Relaxed surfaces of Cu3Ga2In3P2S6 (I-42m)

Miller indices refer to the conventional cell with roughly a = 11.1 Å, c = 10.9 Å. A slab's termination, or an adsorbate's site, needn't be the most stable one. Unless it was free, the lattice is the bulk crystal's, which may come from another functional.

A (110) slab (12 Cu, 8 Ga, 12 In, 8 P and 24 S atoms), relaxed in r2SCAN+rVV10:
64
Lattice="9.5179 0 0 -3.2183 8.9573 0 0 0 29.9107" pbc="T T F"
S 5.561 4.312 7.075
S 2.181 6.852 7.257
In 4.489 6.455 7.57
Cu 7.391 4.894 7.946
P 2.349 3.272 8.653
S 5.561 1.192 8.879
Ga 4.654 3.288 9.048
Ga 1.726 5.482 9.015
S 5.662 8.066 9.057
S -0.623 5.729 9.163
Cu 7.641 0.957 9.591
Cu -1.758 7.596 9.648
In 1.679 2.332 10.853
In 4.79 0.099 10.963
P 5.534 4.369 11.003
P 2.281 6.651 11.033
In 4.791 6.776 11.118
S 8.726 2.087 11.159
In -1.489 4.445 11.165
S -0.891 8.908 11.209
Ga 4.793 3.347 13.003
P 2.441 3.435 13.017
Ga 1.588 5.628 13.037
S 5.678 8.013 13.043
S 5.597 1.187 13.085
Cu 7.905 1.15 13.116
Cu -1.533 7.817 13.144
S -0.716 5.657 13.188
Cu 4.815 0.023 14.908
S 5.663 4.357 14.879
In 4.724 6.658 14.908
S 2.24 6.767 14.918
In 1.574 2.179 15.003
S 8.608 2.288 14.993
Cu -1.553 4.502 15.003
S -0.705 8.836 15.032
S 5.652 1.179 16.723
Cu 4.835 3.338 16.767
Cu 1.537 5.629 16.794
S -0.771 5.666 16.825
Ga 7.956 1.149 16.874
S 2.528 3.534 16.868
Ga -1.575 7.826 16.908
P 5.591 7.913 16.893
S 5.477 4.429 18.702
In 1.661 8.924 18.746
In 1.641 2.297 18.793
S 2.358 6.565 18.751
P 8.65 2.173 18.877
In -1.578 4.578 18.948
P -0.834 8.847 18.908
In 4.829 6.81 19.058
Cu 4.61 3.117 20.262
Cu 1.273 5.435 20.32
S 5.745 1.25 20.747
Ga 8.094 1.004 20.896
S 2.513 3.587 20.853
Ga -1.714 7.767 20.863
S -0.807 5.67 21.032
P 5.499 7.751 21.258
Cu 4.241 0.415 21.965
In 1.339 1.976 22.34
S 8.549 2.374 22.654
S -0.807 8.791 22.836

A (110) slab (12 Cu, 8 Ga, 12 In, 8 P and 24 S atoms), relaxed in r2SCAN+rVV10 with the first 32 atoms held:
64
Lattice="9.5179 0 0 -3.2183 8.9573 0 0 0 28.2086" pbc="T T F"
P 8.606 2.206 11.17
In 1.606 2.283 11.17
S 5.403 4.314 11.17
In 7.86 4.595 11.17
S 2.233 6.543 11.17
In 4.694 6.674 11.17
P -0.834 8.845 11.17
In 1.667 8.951 11.17
S 2.482 3.529 13.108
Ga 7.895 1.141 13.154
Cu 4.791 3.325 13.176
Cu 1.509 5.633 13.176
Ga -1.596 7.816 13.154
P 5.563 7.911 13.185
S 5.599 1.157 13.253
S -0.805 5.66 13.253
In 1.536 2.184 14.955
S 8.567 2.269 15.041
S -0.761 8.829 15.041
Cu 4.759 0 15.063
S 5.607 4.351 15.084
Cu -1.609 4.479 15.063
S 2.198 6.747 15.084
In 4.686 6.663 15.17
S 5.563 1.181 16.872
Cu 7.877 1.154 16.949
P 2.414 3.432 16.941
S -0.769 5.635 16.872
Cu -1.577 7.803 16.949
Ga 4.773 3.337 16.971
Ga 1.527 5.62 16.971
S 5.632 8.008 17.017
S 5.523 4.199 7.003
S 2.084 6.617 7.003
S 8.538 2.291 7.317
S -0.731 8.81 7.317
In 4.391 6.243 7.501
In 1.392 1.979 7.731
Cu 7.541 4.273 7.856
Cu 1.471 8.541 7.856
S 5.592 1.192 9.104
Cu 4.895 3.468 9.06
S -0.769 5.666 9.104
Cu 1.609 5.779 9.06
P 5.533 7.868 9.087
Ga 7.884 1.11 9.181
S 2.508 3.566 9.202
Ga -1.621 7.795 9.181
S 8.647 2.1 18.903
P 5.522 4.443 18.917
P 2.314 6.698 18.917
S -0.948 8.847 18.903
In 4.722 0.106 18.972
In -1.496 4.48 18.972
In 1.589 2.26 19.073
In 4.844 6.887 19.103
Cu 7.691 0.792 20.47
Ga 4.5 3.16 20.54
Ga 1.452 5.304 20.54
Cu -1.855 7.506 20.47
S 5.551 1.231 21.047
S -0.718 5.64 21.047
S 5.575 7.927 21.155
P 2.335 3.321 21.313

A (101) slab (12 Cu, 8 Ga, 12 In, 8 P and 24 S atoms), relaxed in r2SCAN+rVV10 with the first 32 atoms held:
64
Lattice="9.5179 0 0 -3.1498 8.9816 0 0 0 28.2219" pbc="T T F"
P 5.534 4.571 11.098
S 2.198 0.028 11.232
In 4.686 0.145 11.201
S 8.749 2.133 11.159
Ga 1.527 2.226 11.195
In -1.483 4.518 11.189
Ga 4.773 6.804 11.195
P 2.414 6.783 11.292
S 5.607 7.934 13.014
Cu 7.941 1.118 13.076
P 2.238 3.415 13.107
Cu -1.609 7.889 13.136
In 4.755 3.377 13.174
S -0.769 5.744 13.236
Ga 1.527 5.666 13.174
S 5.632 1.076 13.288
S 8.553 2.364 14.934
In 4.686 6.707 14.976
Cu -1.577 4.596 15.077
S 2.198 6.739 15.092
S -0.805 8.868 15.063
Cu 1.509 8.949 15.077
In 1.492 2.224 15.179
S 5.632 4.435 15.22
S 5.382 1.252 16.867
S -0.761 5.739 16.918
In 7.844 1.187 16.98
Cu 1.541 5.656 17.018
P 5.563 7.806 17.047
Ga -1.596 7.88 16.981
Cu 4.659 3.445 17.078
S 2.345 3.499 17.14
S 8.451 2.129 7.058
S -0.782 8.652 7.132
S 2.318 6.918 7.16
S 5.575 4.327 7.299
In 1.212 1.696 7.623
In 4.627 6.516 7.761
Cu 7.774 4.057 7.866
Cu 1.284 8.817 7.883
Cu 7.993 1.306 9.128
S -0.909 5.734 9.102
S 5.628 1.227 9.164
P 2.386 3.251 9.242
Ga 4.747 3.344 9.211
In 1.55 5.642 9.171
Cu -1.536 8.025 9.193
S 5.608 8.034 9.402
P 2.295 0.133 18.856
S 5.417 4.6 18.941
S 2.415 6.682 18.88
In 4.788 0.055 18.967
Ga 1.621 2.394 19.041
In -1.615 4.678 19.033
Ga 4.708 6.789 19.031
P -0.755 2.325 19.057
Cu 4.483 3.138 20.322
Cu 1.412 5.316 20.342
Ga 7.717 0.872 20.511
In -1.921 7.742 20.642
S 2.344 3.358 20.901
S 5.569 1.3 20.988
S -0.663 5.697 21.103
P 5.177 7.744 21.175

A (312) slab (24 Cu, 16 Ga, 24 In, 16 P and 48 S atoms), relaxed in r2SCAN+rVV10 with the first 44 atoms held:
128
Lattice="9.5179 0 0 3.0813 23.7356 0 0 0 26.085" pbc="T T F"
Cu 1.641 5.552 10.939
Ga 7.922 17.415 10.914
In 7.86 13.683 11.529
In 1.736 1.722 11.61
Cu 4.759 7.661 11.606
Cu 11.059 19.529 11.606
P 8.752 1.642 11.679
S 2.457 7.578 11.706
S 5.403 13.47 11.714
S 8.756 19.418 11.673
S 5.599 9.721 12.213
S 11.863 21.607 12.196
Ga 7.895 9.774 12.298
Cu 4.659 21.637 12.272
Ga 4.745 3.89 12.354
S 2.449 3.966 12.419
Cu 11.027 15.782 12.363
S 8.713 15.853 12.403
In 7.904 5.859 13.03
S 5.417 5.979 13.039
In 1.606 11.938 13.046
In 4.763 0.004 13.103
P 8.606 11.879 13.097
S 11.716 17.875 13.072
In 4.686 17.867 13.192
S 5.382 23.64 13.189
P 8.782 8.103 13.71
S 2.482 14.149 13.691
S 5.632 20.094 13.704
P 5.632 2.258 13.813
Ga 1.623 8.052 13.795
Cu 7.941 19.895 13.787
Ga 7.991 2.167 13.852
Cu 4.791 14.04 13.877
Cu 1.609 4.281 14.544
In 4.885 10.209 14.548
Cu 7.909 16.148 14.544
In 11.009 22.17 14.467
S 8.825 4.17 14.611
P 2.384 10.13 14.617
S 5.607 16.066 14.644
S 8.553 21.958 14.652
S 2.414 6.359 15.134
S 8.749 18.208 15.151
S 8.342 6.639 7.108
S 5.366 0.942 7.151
P 5.241 17.735 7.248
In 1.037 7.099 7.636
P 5.455 15.51 7.594
In 7.589 18.538 7.626
In 7.679 0.881 7.724
S 8.823 3.019 7.732
P 2.329 9.213 7.75
S 8.733 20.728 7.692
In 11.577 16.798 8.023
Ga 7.592 15.139 8.403
Cu 1.377 2.945 8.504
Ga 4.488 9.209 8.523
S 5.433 11.179 8.538
Cu 10.783 20.632 8.572
S 2.141 5.035 8.661
P 8.992 16.889 8.848
S 11.851 22.671 8.777
S 8.603 13.172 9.145
In 4.455 5.43 9.174
Cu 8.054 7.394 9.188
Cu 7.512 11.185 9.231
S 2.427 1.138 9.253
Ga 4.74 1.264 9.284
Cu 4.518 22.866 9.271
Ga 4.691 18.864 9.36
S 5.677 7.491 9.453
S 11.933 19.012 9.52
Cu 10.733 13.337 9.892
In 7.894 21.082 10.02
P 5.448 3.38 10.144
In 8.001 3.483 10.066
S 8.566 9.425 10.121
In 4.687 15.189 10.064
S 5.4 21.013 10.069
In 1.562 9.424 10.162
S 2.228 15.284 10.217
S 8.831 5.693 10.728
Cu 4.862 11.417 10.749
S 2.472 11.652 10.746
P 8.691 23.35 10.749
P 5.584 17.406 10.943
Ga 11.044 23.292 10.91
Cu 4.756 6.205 15.231
Cu 1.605 0.517 15.329
S 8.781 0.598 15.338
S 5.704 12.423 15.257
Ga 11.081 18.119 15.306
Ga 8.036 12.246 15.362
S 8.733 14.406 15.801
S 2.368 2.651 15.907
S 5.628 8.269 15.922
P 11.796 20.323 15.956
In 8.092 8.665 16.148
In 11.271 14.524 16.104
In 4.822 20.313 16.095
In 4.956 2.642 16.29
S 5.705 22.587 16.601
Cu 7.784 4.666 16.687
Ga 1.53 10.789 16.766
Ga 4.69 16.628 16.805
S 5.548 4.911 16.886
Cu 8.044 22.568 16.851
Cu 4.729 13.286 17.049
P 2.33 16.764 16.989
P 8.735 10.881 17.102
In 1.438 7.244 17.222
Cu 7.166 14.701 17.226
In 7.76 18.959 17.245
Cu 4.179 8.79 17.378
S 2.594 12.656 17.502
Cu 7.884 0.969 17.638
S 8.664 6.648 17.552
S 5.62 0.804 17.703
Ga 1.062 2.389 17.719
P 5.424 18.629 17.848
Ga 10.823 21.256 17.799
S 8.583 3.099 18.135
S 5.357 15.009 18.284
S 2.354 9.187 18.377
S 8.721 20.916 18.383
In 4.422 23.654 18.42
S 11.653 22.893 19.018

A (211) slab (18 Cu, 12 Ga, 18 In, 12 P and 36 S atoms), relaxed in r2SCAN+rVV10 with the first 32 atoms held:
96
Lattice="9.5179 0 0 -0.0685 15.5286 0 0 0 26.9267" pbc="T T F"
S 2.414 3.909 11.661
Cu 4.727 3.924 11.741
S 2.482 11.831 11.718
S 2.267 0.079 11.814
In 4.885 7.801 11.814
In 4.755 0.048 11.931
P 2.384 7.709 11.867
Cu 4.791 11.689 11.879
Cu 8.009 1.927 12.898
S 5.7 2.138 12.855
Cu 7.909 13.633 12.933
S 5.451 5.718 13.021
In 7.912 5.831 12.955
Ga 7.895 9.789 12.955
S 5.599 9.852 13.033
S 5.607 13.533 13.016
S 8.817 0.012 13.919
Ga 1.596 0.049 14.012
In 1.56 4.032 13.997
In 1.536 11.594 13.99
S 8.567 11.71 14.022
S 8.621 3.789 14.138
Ga 1.623 7.814 14.099
P 8.782 7.911 14.078
P 2.414 13.669 15.083
P 2.307 1.965 15.195
In 4.824 2.032 15.157
Cu 4.727 5.936 15.213
S 2.457 9.636 15.224
Cu 4.759 9.758 15.178
Ga 4.773 13.603 15.157
S 2.414 5.998 15.266
In 1.375 7.904 6.473
S 9.11 2.99 7.137
S 8.403 8.199 7.278
S 8.768 12.584 7.274
P 8.291 14.679 7.287
In 0.823 0.675 7.66
Cu 1.271 4.184 7.881
Cu 1.329 12.024 8.026
S 2.315 10.032 8.227
S 2.197 14.021 8.429
S 2.555 2.301 8.49
S 2.349 5.986 8.506
Cu 4.396 9.64 8.939
In 4.461 13.57 8.911
Cu 4.503 5.853 9.039
Ga 4.656 2.054 9.113
In 8.194 3.71 9.322
Ga 7.955 7.804 9.346
S 5.556 7.785 9.427
S 5.623 3.997 9.529
In 7.982 11.713 9.481
P 5.744 0.101 9.6
S 5.46 11.512 9.63
Ga 8.041 15.356 9.61
P 8.74 5.861 10.541
Cu 1.636 1.971 10.633
Ga 1.589 5.862 10.631
In 1.614 9.748 10.562
Cu 1.573 13.658 10.633
S 8.852 1.734 10.733
P 8.603 9.65 10.723
S 8.778 13.638 10.874
Cu 7.775 11.556 16.218
S 5.469 11.677 16.248
In 8.027 0.046 16.252
S 5.579 4.096 16.332
S 5.42 7.851 16.324
Cu 7.876 4.041 16.394
In 7.862 7.88 16.368
P 5.471 15.486 16.4
S 8.93 2.12 17.299
S 9.059 5.872 17.336
S 9.077 9.852 17.252
S 8.739 13.446 17.277
Cu 1.912 9.632 17.449
Ga 1.773 1.945 17.523
Cu 1.951 5.952 17.504
In 1.734 13.761 17.551
Ga 7.287 5.351 18.496
Ga 4.646 0.071 18.642
S 2.123 3.942 18.563
S 2.539 7.809 18.622
Ga 4.774 7.821 18.59
Cu 7.378 2.156 18.736
In 4.532 3.944 18.732
S 2.039 11.585 18.663
In 4.438 11.638 18.675
In 7.43 10.542 18.847
Cu 7.21 13.442 18.755
P 2.344 0.212 18.952
S 5.55 1.891 19.783
S 5.373 13.721 19.801
P 5.648 5.918 19.861
P 5.441 9.704 19.96
